Relaxed crystal structures

W2O3(PO4)2 (Pnma), relaxed in r2SCAN:
{"group": "Pnma", "cell": {"a": 15.841, "b": 6.256, "c": 8.019}, "sites": [["W", "4c", 0.0606, 0.25, 0.2356], ["W", "4c", 0.1975, 0.25, 0.597], ["P", "4c", 0.2449, 0.25, 0.003], ["P", "4c", 0.4153, 0.25, 0.5915], ["O", "4c", 0.1043, 0.25, 0.6985], ["O", "4c", 0.1525, 0.25, 0.0399], ["O", "4c", 0.157, 0.25, 0.376], ["O", "4c", 0.2617, 0.25, 0.8148], ["O", "4c", 0.3278, 0.25, 0.5176], ["O", "4c", 0.4813, 0.25, 0.453], ["O", "4c", 0.4881, 0.25, 0.1097], ["O", "8d", 0.0683, 0.5556, 0.206], ["O", "8d", 0.2095, 0.556, 0.5818]]}

In2W3O12 (Pbcn), relaxed in PBEsol:
{"group": "Pbcn", "cell": {"a": 13.502, "b": 9.705, "c": 9.816}, "sites": [["In", "8d", 0.1184, 0.2506, 0.0351], ["W", "4c", 0, 0.5247, 0.25], ["W", "8d", 0.1449, 0.1038, 0.3807], ["O", "8d", 0.0293, 0.1784, 0.423], ["O", "8d", 0.0597, 0.3709, 0.8732], ["O", "8d", 0.0907, 0.4188, 0.1708], ["O", "8d", 0.1396, 0.0773, 0.9062], ["O", "8d", 0.1703, 0.1348, 0.2056], ["O", "8d", 0.2382, 0.1775, 0.4853]]}

Nb3W(PO4)6 (R3), relaxed in r2SCAN:
{"group": "R3", "cell": {"a": 8.716, "c": 22.316}, "sites": [["Nb", "3a", 0, 0, 0], ["Nb", "3a", 0, 0, 0.2159], ["Nb", "3a", 0, 0, 0.4995], ["W", "3a", 0, 0, 0.7151], ["P", "9b", -0.0003, 0.7165, 0.1076], ["P", "9b", 0.0522, 0.384, 0.2754], ["O", "9b", 0.02, 0.1958, 0.2649], ["O", "9b", 0.0256, 0.196, 0.5526], ["O", "9b", 0.0373, 0.8371, 0.053], ["O", "9b", 0.0394, 0.8333, 0.767], ["O", "9b", 0.1682, 0.4585, 0.3301], ["O", "9b", 0.1613, 0.6868, 0.8302], ["O", "9b", 0.1664, 0.4621, 0.6177], ["O", "9b", 0.1619, 0.6934, 0.1166]]}

Ti3W(PO4)6 (R3), relaxed in r2SCAN:
{"group": "R3", "cell": {"a": 8.52, "c": 21.908}, "sites": [["Ti", "3a", 0, 0, 0], ["Ti", "3a", 0, 0, 0.2188], ["Ti", "3a", 0, 0, 0.5018], ["W", "3a", 0, 0, 0.7185], ["P", "9b", 0.0006, 0.7229, 0.1107], ["P", "9b", 0.0484, 0.3827, 0.2745], ["O", "9b", 0.0565, 0.2093, 0.2672], ["O", "9b", 0.0472, 0.2027, 0.5546], ["O", "9b", 0.0158, 0.8234, 0.0522], ["O", "9b", 0.015, 0.8264, 0.7672], ["O", "9b", 0.1608, 0.478, 0.3336], ["O", "9b", 0.1805, 0.721, 0.8321], ["O", "9b", 0.153, 0.4774, 0.6178], ["O", "9b", 0.171, 0.7116, 0.1206]]}

ScW(PO4)3 (R-3), relaxed in r2SCAN:
{"group": "R-3", "cell": {"a": 8.616, "c": 22.455}, "sites": [["W", "6c", 0, 0, 0.1428], ["Sc", "6c", 0, 0, 0.3592], ["P", "18f", -0.0078, 0.7174, 0.2515], ["O", "18f", -0.005, 0.8187, 0.1929], ["O", "18f", 0.8222, 0.8166, 0.0959], ["O", "18f", 0.0606, 0.2245, 0.4094], ["O", "18f", 0.8538, 0.074, 0.3024]]}
